Computed properties of Mg4P2Te (P4/mmm)

Mg4P2Te was built from Mg4P2S (P4/mmm; itself a randomly generated crystal) by replacing S by Te.

VASP relaxed the cell in PBE, with PBE PAW potentials (Mg, P, Te), a 520 eV cutoff, Gaussian smearing of 0.1 eV. A copy was also relaxed with the machine-learned potential MACE-MPA-0 and LAK (VASP).

Computing times, on virtual CPUs of a shared server
Method | k-points | One run
PBE (VASP) | 7×7×8 | 1.7 min on 1 CPU
LAK (VASP) | 7×7×8 | 2.9 min on 2 CPUs
MACE-MPA-0 | n/a | under 1 s on 1 CPU
One run is the wall time to compute the 7-atom cell from scratch, at fixed geometry with those k-points, plus any analysis of its bands, orbitals and charges, which differs between methods.

A machine-learned potential finds that this structure, once disturbed, distorts and gains at least 14 meV per atom. The density of states is a broadened average over interpolated bands, and can be 20% or more from the value at the Fermi level itself. The formation energy's elemental references include orthorhombic P.

The crystal is tetragonal (P4/mmm). Its primitive cell in POSCAR format:
Mg4P2Te
1.0
5.5318 0 0
0 5.5318 0
0 0 5.4677
Mg P Te
4 2 1
Direct
0 0 0.5
0.5 0 0
0.5 0.5 0.5
0 0.5 0
0.5 0 0.5
0 0.5 0.5
0.5 0.5 0

Property | PBE | MACE-MPA-0 | LAK
Formation energy (eV/atom) | −0.300 | −0.341 | −0.244
Volume per atom (Å³) | 23.90 | 23.68 | 23.87
Bulk modulus (GPa) | n/a | 51 | n/a
Density of states at E_F (states/eV per atom) | 0.49 | n/a | 0.42
Highest phonon at Γ (cm⁻¹) | n/a | 347 | n/a

It has no band gap in PBE, and the states at the Fermi level are mainly P p.

At 0 K, PBE finds almost no stiffness against one strain.